Relaxed surfaces of La3Ni2B2N3 (I4/mmm)

Miller indices refer to the conventional cell with roughly a = 3.7 Å, c = 20.6 Å. A slab's termination, or an adsorbate's site, needn't be the most stable one. Unless it was free, the lattice is the bulk crystal's, which may come from another functional.

A (001) slab (2 B, 3 La, 3 N and 2 Ni atoms), relaxed in RPBE with the first 6 atoms held:
10
Lattice="3.7782 0 0 0 3.7782 0 0 0 23.2383" pbc="T T F"
N 0 0 6.537
La 1.889 1.889 6.699
B 0 0 7.986
Ni 1.889 0 9.086
Ni 0 1.889 9.086
B 1.889 1.889 10.149
La 0 0 11.507
N 1.889 1.889 11.619
N 0 0 13.976
La 1.889 1.889 14.104

A (001) slab with H added as an adsorbate (4 B, 1 H, 6 La, 6 N and 4 Ni atoms), relaxed in RPBE with the first 12 atoms held:
21
Lattice="3.7782 3.7782 0 -3.7782 3.7782 0 0 0 23.2383" pbc="T T F"
N 0 0 6.537
N 0 3.778 6.537
La -1.889 1.889 6.699
La 1.889 1.889 6.699
B 0 0 7.986
B 0 3.778 7.986
Ni 0 1.889 9.086
Ni -1.889 3.778 9.086
Ni 1.889 3.778 9.086
Ni 0 5.667 9.086
B -1.889 1.889 10.149
B 1.889 1.889 10.149
La 0 3.77 11.479
La 0 7.55 11.452
N -1.886 5.666 11.633
N 1.886 5.666 11.633
La -1.862 1.906 14.031
La 1.862 1.906 14.031
N 0 3.65 13.996
N 0 0.004 14.138
H 0 0 15.185

A (001) slab with H added as an adsorbate (4 B, 1 H, 6 La, 6 N and 4 Ni atoms), relaxed in RPBE with the first 10 atoms held:
21
Lattice="3.7782 3.7782 0 -3.7782 3.7782 0 0 0 23.2383" pbc="T T F"
La -1.889 1.889 6.632
La 1.889 1.889 6.632
N 0 0 6.752
N 0 3.778 6.752
N -1.889 1.889 9.137
N 1.889 1.889 9.137
La 0 0 9.209
La 0 3.778 9.209
B -1.889 1.889 10.59
B 1.889 1.889 10.59
Ni 0 5.668 11.642
Ni -1.889 3.778 11.659
Ni 1.889 3.778 11.659
Ni 0 1.89 11.758
B 0 3.788 12.705
B 0 7.548 12.706
N 0 4.021 14.109
N 0 7.318 14.111
La -1.801 1.89 14.269
La 1.801 1.89 14.269
H 0 1.893 15.849

A (001) slab with CH3 added as an adsorbate (4 B, 1 C, 3 H, 6 La, 6 N and 4 Ni atoms), relaxed in RPBE with the first 10 atoms held:
24
Lattice="3.7782 3.7782 0 -3.7782 3.7782 0 0 0 23.2383" pbc="T T F"
La -1.889 1.889 6.632
La 1.889 1.889 6.632
N 0 0 6.752
N 0 3.778 6.752
N -1.889 1.889 9.137
N 1.889 1.889 9.137
La 0 0 9.209
La 0 3.778 9.209
B -1.889 1.889 10.59
B 1.889 1.889 10.59
Ni 1.884 3.778 11.645
Ni -0.002 1.893 11.664
Ni -0.002 5.664 11.664
Ni -1.894 3.778 11.757
B 0.005 3.778 12.718
B 3.759 3.778 12.704
N 0.224 3.778 14.124
N 3.524 3.778 14.107
La -1.904 1.992 14.284
La -1.904 5.564 14.284
C -2 3.778 16.461
H -2.574 2.917 16.873
H -2.574 4.639 16.873
H -1.037 3.778 17.006

A (001) slab with CH3 added as an adsorbate (4 B, 1 C, 3 H, 6 La, 6 N and 4 Ni atoms), relaxed in RPBE with the first 12 atoms held:
24
Lattice="3.7782 3.7782 0 -3.7782 3.7782 0 0 0 23.2383" pbc="T T F"
N 0 0 6.537
N 0 3.778 6.537
La -1.889 1.889 6.699
La 1.889 1.889 6.699
B 0 0 7.986
B 0 3.778 7.986
Ni 0 1.889 9.086
Ni -1.889 3.778 9.086
Ni 1.889 3.778 9.086
Ni 0 5.667 9.086
B -1.889 1.889 10.149
B 1.889 1.889 10.149
N -1.852 1.89 11.598
N 1.832 1.889 11.587
La 0.006 3.794 11.575
La 0.006 7.541 11.576
N -3.463 3.746 13.905
N 0.317 3.812 13.904
La 1.844 5.668 14.285
La 1.618 1.89 14.431
C -0.316 1.898 16.546
H -0.845 1.005 16.947
H -0.878 2.778 16.93
H 0.62 1.923 17.148
